Relaxed structures from a DFT study of S on As's site at the Ga core of the 30° Shockley partial in GaAs (F-43m)

They can include metastable forms and reference structures, such as a clean host or a free molecule. Learned potentials proposed many of the starting structures, and made any amorphous part.

The defect in the dipole's cell (As287Ga288S, net moment 1 μB), relaxed in r2SCAN:
576
Lattice="21.4436 -19.6645 0.9696 20.3312 19.6645 -0.8532 0 0 16.0337" pbc="T T T"
As 12.493 9.404 -0.363
Ga 28.724 10.227 -0.284
As 17.195 6.131 -0.187
As 24.15 6.124 -0.152
Ga 19.514 6.941 -0.153
Ga 26.451 6.944 -0.206
As 19.489 9.394 -0.164
As 26.427 9.392 -0.206
Ga 14.827 10.212 -0.235
Ga 21.804 10.209 -0.156
As 14.854 12.675 -0.207
Ga 17.261 3.678 -0.123
Ga 24.218 3.673 -0.1
As 21.806 12.663 -0.12
Ga 17.186 13.484 -0.132
Ga 24.117 13.48 -0.146
As 24.138 15.933 -0.07
Ga 15.215 0.408 0.041
As 17.246 15.941 -0.046
Ga 19.577 16.775 -0.015
As 12.969 -0.46 0.111
Ga 26.863 -2.861 0.235
Ga 12.99 -2.92 0.277
As 31.636 -3.587 0.389
Ga 10.735 -6.303 0.469
Ga 31.622 -6.074 0.493
As 10.759 -3.897 0.473
As 8.397 -7.007 0.601
Ga 6.105 -2.901 0.731
Ga 33.979 -2.8 0.859
As 6.137 -0.43 0.889
Ga 3.898 0.438 0.978
As 41.202 -0.425 1.108
Ga 38.921 0.412 1.165
As 4.217 2.883 1.21
As 34.148 -0.333 1.273
Ga 6.585 3.679 1.28
As 6.637 6.14 1.374
Ga 34.506 3.757 1.503
As 34.507 6.189 1.538
Ga 8.983 6.927 1.554
Ga 11.328 10.25 1.614
As 11.428 2.805 1.675
S 32.187 3.038 1.698
As 13.69 6.127 1.717
Ga 29.894 7.009 1.674
As 29.894 9.44 1.699
As 9.584 -0.624 1.77
Ga 13.744 3.668 1.792
Ga 27.667 3.692 1.849
As 27.616 6.141 1.792
Ga 16.016 6.943 1.802
As 16 9.401 1.782
As 22.962 9.392 1.844
Ga 18.325 10.212 1.838
Ga 25.27 10.208 1.807
As 25.267 12.656 1.84
As 30.054 -0.388 1.943
As 18.439 2.857 1.905
As 25.381 2.854 1.91
Ga 20.747 3.672 1.917
As 20.681 6.124 1.86
Ga 22.99 6.941 1.853
As 18.34 12.669 1.875
Ga 20.66 13.487 1.896
As 23.221 -0.421 2.047
Ga 11.774 0.387 2.047
Ga 25.518 0.401 2.007
As 20.707 15.942 1.98
Ga 23.024 16.775 1.963
As 16.3 -0.419 2.092
Ga 18.589 0.407 2.057
As 18.721 -16.789 2.213
Ga 21.039 -15.954 2.181
As 21.045 -3.688 2.189
Ga 16.416 -2.871 2.207
Ga 23.356 -2.873 2.19
As 21.106 -13.5 2.254
Ga 16.501 -12.678 2.313
Ga 23.43 -12.682 2.265
As 16.498 -10.228 2.335
As 23.452 -10.225 2.291
Ga 18.811 -9.41 2.291
Ga 25.779 -9.412 2.335
As 18.79 -6.958 2.273
As 25.772 -6.952 2.307
Ga 14.165 -6.16 2.344
Ga 21.103 -6.141 2.257
As 14.127 -3.71 2.292
As 28.06 -3.668 2.285
Ga 30.384 -2.817 2.32
Ga 28.099 -6.131 2.377
Ga 9.567 -3.011 2.409
Ga 32.178 0.672 2.418
As 30.449 -10.259 2.481
Ga 11.883 -9.444 2.462
As 11.873 -7.01 2.486
As 32.793 -6.935 2.533
Ga 7.24 -6.196 2.622
As 7.257 -3.755 2.68
Ga 35.133 -6.146 2.752
As 35.184 -3.682 2.837
Ga 7.497 0.401 2.778
Ga 37.545 -2.893 2.937
As 2.812 -0.425 2.979
Ga 0.535 0.42 3.038
As 37.782 -0.438 3.152
Ga 35.501 0.352 3.245
As 7.801 2.822 3.271
As 35.58 2.845 3.465
Ga 10.178 3.587 3.607
As 10.164 6.074 3.587
Ga 33.387 7.003 3.574
As 12.495 9.406 3.646
Ga 31.051 3.855 3.747
As 31.061 6.259 3.663
Ga 12.493 6.929 3.695
Ga 28.735 10.232 3.725
As 28.835 2.847 3.828
As 14.935 2.853 3.838
As 17.193 6.127 3.823
Ga 26.457 6.956 3.805
As 19.491 9.395 3.844
As 26.432 9.404 3.801
Ga 14.826 10.222 3.773
As 14.845 12.687 3.801
As 21.919 2.854 3.932
Ga 17.255 3.672 3.889
Ga 24.217 3.674 3.91
As 24.157 6.127 3.855
Ga 19.512 6.94 3.857
Ga 21.807 10.213 3.853
As 21.819 12.668 3.887
Ga 17.18 13.488 3.882
Ga 24.133 13.491 3.862
As 24.181 15.947 3.933
Ga 22.059 0.402 4.041
Ga 28.907 0.365 3.972
As 17.233 15.944 3.975
Ga 19.564 16.775 3.999
As 12.79 -0.44 4.135
As 19.766 -0.417 4.062
As 26.624 -0.425 4.054
Ga 15.089 0.406 4.062
As 22.178 -16.783 4.176
Ga 17.561 -15.96 4.224
Ga 24.514 -15.955 4.192
As 17.578 -3.689 4.215
As 24.532 -3.693 4.219
Ga 19.878 -2.868 4.182
As 17.636 -13.505 4.302
As 24.584 -13.499 4.271
Ga 19.953 -12.683 4.266
Ga 26.92 -12.691 4.338
As 19.966 -10.227 4.293
Ga 22.285 -9.411 4.291
As 15.329 -6.961 4.34
As 22.268 -6.957 4.271
Ga 17.633 -6.14 4.278
Ga 24.588 -6.147 4.295
Ga 12.948 -2.89 4.282
Ga 26.849 -2.87 4.254
As 13.05 -10.233 4.442
As 26.952 -10.227 4.353
Ga 15.353 -9.406 4.352
As 29.299 -6.935 4.408
As 31.659 -3.588 4.398
Ga 29.286 -9.412 4.459
Ga 10.688 -6.154 4.477
Ga 31.629 -6.075 4.499
As 10.656 -3.695 4.478
As 8.392 -6.99 4.61
Ga 6.17 -2.896 4.733
As 6.38 -0.434 4.831
Ga 34.035 -2.856 4.855
Ga 4.071 0.411 4.94
Ga 32.258 0.676 4.906
As 41.148 -0.424 5.138
Ga 38.862 0.413 5.209
As 4.247 2.869 5.207
As 34.368 -0.435 5.275
Ga 6.605 3.663 5.276
As 6.649 6.13 5.37
Ga 34.523 3.775 5.501
As 34.541 6.206 5.553
Ga 8.99 6.922 5.558
Ga 11.328 10.251 5.623
As 11.4 2.799 5.692
As 32.242 2.993 5.658
As 13.683 6.118 5.729
Ga 29.902 7.001 5.713
As 29.895 9.437 5.713
Ga 13.727 3.654 5.807
Ga 27.675 3.691 5.834
As 27.617 6.142 5.799
Ga 16.01 6.939 5.81
As 15.999 9.399 5.787
Ga 18.326 10.21 5.845
Ga 25.269 10.206 5.818
As 30.24 -0.352 5.938
As 18.438 2.857 5.913
As 25.383 2.856 5.915
Ga 20.747 3.671 5.926
As 20.682 6.124 5.868
Ga 22.991 6.939 5.86
As 22.962 9.39 5.853
As 18.345 12.666 5.879
As 25.264 12.653 5.854
Ga 20.666 13.488 5.9
Ga 18.585 0.406 6.041
Ga 25.483 0.402 6.047
As 20.722 15.944 5.978
Ga 23.042 16.782 5.959
As 16.296 -0.418 6.062
As 23.195 -0.422 6.072
Ga 11.594 0.373 6.128
As 18.697 -16.787 6.216
Ga 21.024 -15.957 6.187
As 21.041 -3.686 6.203
Ga 16.403 -2.869 6.205
Ga 23.351 -2.873 6.203
As 21.101 -13.501 6.263
Ga 16.513 -12.655 6.323
Ga 23.425 -12.68 6.275
As 16.507 -10.21 6.349
As 23.452 -10.223 6.298
Ga 18.817 -9.399 6.303
Ga 25.78 -9.41 6.345
As 18.79 -6.949 6.286
As 25.778 -6.949 6.314
Ga 14.159 -6.15 6.344
Ga 21.102 -6.138 6.268
As 14.111 -3.701 6.285
As 28.078 -3.659 6.289
Ga 30.405 -2.792 6.319
Ga 11.878 -9.43 6.45
As 11.863 -6.994 6.447
Ga 28.107 -6.124 6.384
As 30.451 -10.263 6.488
As 32.79 -6.935 6.545
Ga 7.235 -6.196 6.64
Ga 9.534 -2.966 6.567
As 7.24 -3.761 6.72
Ga 35.129 -6.151 6.775
As 35.174 -3.69 6.879
As 2.873 -0.417 6.929
Ga 7.406 0.405 6.935
Ga 37.526 -2.882 6.959
As 9.576 -0.602 7.043
Ga 0.586 0.418 7.002
As 37.697 -0.42 7.204
Ga 35.407 0.443 7.338
As 7.765 2.837 7.298
As 35.6 2.901 7.488
Ga 10.154 3.584 7.623
As 10.158 6.071 7.6
Ga 33.375 7.007 7.577
Ga 31.073 3.749 7.703
As 31.072 6.192 7.685
Ga 12.488 6.928 7.704
As 12.494 9.404 7.654
Ga 28.727 10.23 7.733
As 14.942 2.847 7.847
As 28.813 2.885 7.844
As 17.194 6.131 7.831
Ga 26.456 6.943 7.816
As 26.43 9.392 7.81
Ga 14.828 10.213 7.781
As 14.855 12.675 7.809
Ga 29 0.441 7.912
As 21.918 2.851 7.942
Ga 17.252 3.677 7.896
Ga 24.221 3.673 7.918
As 24.153 6.124 7.865
Ga 19.513 6.941 7.865
As 19.49 9.395 7.853
Ga 21.806 10.211 7.862
As 21.811 12.666 7.898
Ga 17.188 13.486 7.885
Ga 24.123 13.488 7.872
As 24.157 15.941 7.947
As 26.703 -0.411 8.03
As 17.252 15.942 7.971
Ga 19.584 16.776 8
As 12.898 -0.435 8.114
As 19.726 -0.415 8.077
Ga 15.159 0.397 8.065
Ga 22.025 0.399 8.059
As 22.186 -16.785 8.172
Ga 24.524 -15.961 8.187
As 17.559 -3.682 8.224
As 24.543 -3.685 8.224
Ga 19.863 -2.866 8.191
Ga 17.581 -15.955 8.251
As 17.642 -13.499 8.312
As 24.589 -13.504 8.271
Ga 19.955 -12.679 8.277
Ga 26.927 -12.702 8.338
As 19.972 -10.224 8.301
Ga 22.289 -9.408 8.3
As 15.313 -6.952 8.349
As 22.274 -6.954 8.277
Ga 17.62 -6.134 8.287
Ga 24.595 -6.141 8.301
Ga 12.953 -2.889 8.293
Ga 26.861 -2.861 8.253
As 13.033 -10.214 8.449
As 26.953 -10.235 8.358
Ga 15.341 -9.4 8.361
As 29.295 -6.94 8.417
As 31.643 -3.588 8.411
Ga 29.285 -9.416 8.465
Ga 10.727 -6.253 8.491
Ga 31.623 -6.073 8.51
As 10.718 -3.847 8.496
As 8.399 -7.002 8.617
Ga 6.127 -2.875 8.75
Ga 33.998 -2.811 8.878
As 6.212 -0.41 8.919
Ga 3.956 0.423 8.986
As 41.215 -0.425 9.119
Ga 38.93 0.411 9.179
As 4.221 2.877 9.225
As 34.158 -0.367 9.298
Ga 6.586 3.672 9.292
As 6.639 6.135 9.388
Ga 34.49 3.755 9.527
As 34.531 6.193 9.555
Ga 8.985 6.922 9.568
Ga 11.327 10.249 9.631
As 11.414 2.796 9.699
As 32.192 2.999 9.709
As 13.686 6.124 9.735
Ga 29.905 7.004 9.698
As 29.895 9.439 9.716
Ga 13.728 3.662 9.809
As 27.623 6.137 9.81
Ga 16.012 6.942 9.819
As 15.999 9.401 9.8
Ga 25.271 10.205 9.825
As 18.435 2.856 9.923
As 25.384 2.855 9.928
Ga 20.748 3.67 9.936
Ga 27.676 3.684 9.872
As 20.681 6.122 9.878
Ga 22.991 6.937 9.871
As 22.963 9.389 9.861
Ga 18.324 10.212 9.854
As 18.34 12.669 9.892
As 25.266 12.653 9.858
Ga 20.661 13.489 9.912
As 9.516 -0.611 9.963
As 30.045 -0.411 9.967
Ga 25.519 0.402 10.022
As 20.712 15.944 9.996
Ga 23.031 16.778 9.977
As 16.27 -0.415 10.115
As 23.221 -0.421 10.06
Ga 11.699 0.367 10.096
Ga 18.566 0.406 10.076
As 18.729 -16.789 10.227
Ga 21.044 -15.959 10.195
As 21.044 -3.685 10.203
Ga 16.397 -2.866 10.227
Ga 23.355 -2.872 10.205
As 21.109 -13.503 10.269
Ga 16.504 -12.662 10.329
Ga 23.431 -12.686 10.279
As 23.452 -10.229 10.306
Ga 18.816 -9.401 10.306
Ga 25.778 -9.418 10.35
As 18.792 -6.951 10.287
As 25.769 -6.96 10.322
Ga 21.103 -6.137 10.272
As 14.103 -3.694 10.307
As 28.052 -3.682 10.299
Ga 30.371 -2.827 10.335
As 16.506 -10.215 10.35
Ga 14.153 -6.144 10.363
Ga 28.094 -6.139 10.393
Ga 32.168 0.655 10.393
As 30.45 -10.263 10.498
Ga 11.877 -9.427 10.482
As 11.861 -6.989 10.506
As 32.793 -6.937 10.55
Ga 9.547 -2.963 10.478
Ga 7.238 -6.197 10.641
As 7.251 -3.759 10.706
Ga 35.134 -6.154 10.771
As 35.19 -3.695 10.858
Ga 7.527 0.397 10.909
Ga 37.547 -2.893 10.954
As 2.835 -0.421 10.989
Ga 0.553 0.417 11.05
As 37.786 -0.439 11.165
Ga 35.507 0.363 11.26
As 7.78 2.835 11.303
As 35.618 2.853 11.476
Ga 10.156 3.582 11.62
As 10.162 6.071 11.608
Ga 33.381 7 11.574
Ga 31.078 3.846 11.73
As 31.055 6.259 11.703
Ga 12.489 6.927 11.712
As 12.494 9.404 11.664
Ga 28.739 10.223 11.744
As 17.188 6.123 11.839
Ga 26.463 6.951 11.819
As 26.434 9.399 11.819
Ga 14.824 10.219 11.792
As 14.845 12.685 11.823
As 14.926 2.846 11.855
As 28.843 2.857 11.862
Ga 17.248 3.668 11.906
Ga 24.228 3.672 11.931
As 24.161 6.124 11.873
Ga 19.509 6.937 11.873
As 19.489 9.392 11.86
Ga 21.805 10.21 11.868
As 21.815 12.666 11.904
Ga 17.178 13.487 11.899
Ga 24.129 13.488 11.878
Ga 28.907 0.375 11.988
As 21.926 2.853 11.951
As 17.232 15.943 11.992
As 24.173 15.944 11.955
Ga 19.562 16.775 12.014
As 19.767 -0.417 12.072
As 26.626 -0.426 12.069
Ga 15.063 0.398 12.101
Ga 22.06 0.402 12.054
As 22.179 -16.784 12.195
Ga 17.58 -15.961 12.249
Ga 24.514 -15.957 12.204
As 17.577 -3.689 12.225
As 24.531 -3.694 12.233
Ga 19.878 -2.868 12.196
As 12.751 -0.437 12.196
As 17.643 -13.504 12.314
As 24.585 -13.5 12.287
Ga 19.956 -12.682 12.281
As 19.969 -10.226 12.307
Ga 22.286 -9.411 12.306
As 15.329 -6.959 12.35
As 22.268 -6.957 12.285
Ga 17.633 -6.138 12.292
Ga 24.588 -6.148 12.31
Ga 12.937 -2.884 12.312
Ga 26.846 -2.871 12.266
Ga 26.921 -12.691 12.35
As 26.951 -10.227 12.369
Ga 15.352 -9.404 12.364
As 29.298 -6.937 12.423
As 31.658 -3.588 12.413
As 13.052 -10.234 12.452
Ga 29.286 -9.413 12.475
Ga 10.684 -6.152 12.514
Ga 31.627 -6.073 12.515
As 10.646 -3.692 12.53
As 8.391 -6.998 12.629
Ga 6.161 -2.904 12.752
Ga 34.038 -2.856 12.868
As 6.343 -0.439 12.898
Ga 32.251 0.636 12.878
Ga 4.046 0.416 12.983
As 41.151 -0.424 13.147
Ga 38.865 0.413 13.218
As 4.238 2.875 13.229
As 34.374 -0.439 13.286
Ga 6.591 3.681 13.292
As 6.642 6.142 13.392
Ga 34.515 3.764 13.49
As 34.541 6.198 13.555
Ga 8.986 6.926 13.573
Ga 11.327 10.252 13.64
As 11.379 2.78 13.72
As 32.243 2.959 13.683
As 13.675 6.108 13.746
Ga 29.903 6.998 13.729
As 29.897 9.433 13.741
Ga 13.717 3.641 13.823
As 27.619 6.139 13.821
Ga 16.005 6.932 13.827
As 15.996 9.393 13.805
Ga 25.268 10.202 13.833
As 18.441 2.855 13.928
As 25.394 2.856 13.945
Ga 20.749 3.671 13.941
Ga 27.689 3.688 13.853
As 20.682 6.123 13.884
Ga 22.991 6.937 13.874
As 22.96 9.388 13.869
Ga 18.322 10.205 13.861
As 25.259 12.648 13.87
As 18.341 12.662 13.896
Ga 20.661 13.485 13.916
As 30.237 -0.36 13.955
As 20.711 15.941 13.996
Ga 23.027 16.779 13.976
As 16.316 -0.424 14.072
As 23.198 -0.423 14.086
Ga 18.601 0.406 14.055
Ga 25.485 0.401 14.059
As 18.704 -16.787 14.245
Ga 21.027 -15.956 14.21
As 21.044 -3.687 14.216
Ga 16.415 -2.875 14.222
Ga 23.353 -2.873 14.217
As 21.101 -13.501 14.279
Ga 16.512 -12.66 14.33
Ga 23.425 -12.679 14.29
As 23.451 -10.223 14.315
Ga 18.818 -9.402 14.316
As 18.792 -6.952 14.299
As 25.776 -6.951 14.33
Ga 21.104 -6.139 14.283
As 14.125 -3.713 14.294
As 28.072 -3.663 14.302
Ga 30.395 -2.794 14.329
Ga 11.618 0.37 14.254
As 16.509 -10.214 14.359
Ga 25.779 -9.411 14.361
Ga 14.167 -6.162 14.36
Ga 28.104 -6.126 14.399
As 30.45 -10.26 14.506
Ga 11.882 -9.447 14.46
As 11.875 -7.015 14.46
As 32.789 -6.934 14.561
Ga 9.528 -3.01 14.636
Ga 7.232 -6.211 14.655
As 7.227 -3.774 14.741
Ga 35.127 -6.147 14.795
As 35.169 -3.683 14.9
Ga 37.523 -2.883 14.975
As 2.841 -0.419 14.955
Ga 0.562 0.42 15.023
Ga 7.336 0.423 14.989
As 37.703 -0.421 15.22
As 9.511 -0.618 15.259
Ga 35.413 0.435 15.335
As 7.753 2.847 15.315
As 35.579 2.894 15.493
Ga 10.148 3.593 15.643
As 10.153 6.077 15.618
Ga 33.384 7.003 15.572
Ga 31.088 3.748 15.693
As 31.084 6.187 15.715
Ga 12.487 6.927 15.721
Ga 28.997 0.43 15.916
As 14.949 2.848 15.861
As 28.836 2.878 15.882
As 26.701 -0.411 16.048
As 21.918 2.851 15.959
As 19.739 -0.418 16.091
Ga 22.034 0.399 16.074
As 22.184 -16.784 16.196
Ga 24.518 -15.955 16.206
As 17.571 -3.689 16.238
As 24.544 -3.684 16.241
Ga 19.872 -2.869 16.207
Ga 17.574 -15.952 16.274
As 17.638 -13.499 16.326
As 24.586 -13.499 16.29
Ga 19.955 -12.68 16.293
As 19.97 -10.225 16.317
Ga 22.288 -9.408 16.317
As 22.274 -6.954 16.294
Ga 17.627 -6.141 16.303
Ga 24.595 -6.14 16.318
Ga 26.922 -12.694 16.358
As 26.951 -10.229 16.377
Ga 15.347 -9.411 16.373
As 15.322 -6.963 16.363
As 29.294 -6.936 16.433
As 13.038 -10.224 16.463
Ga 29.284 -9.412 16.483
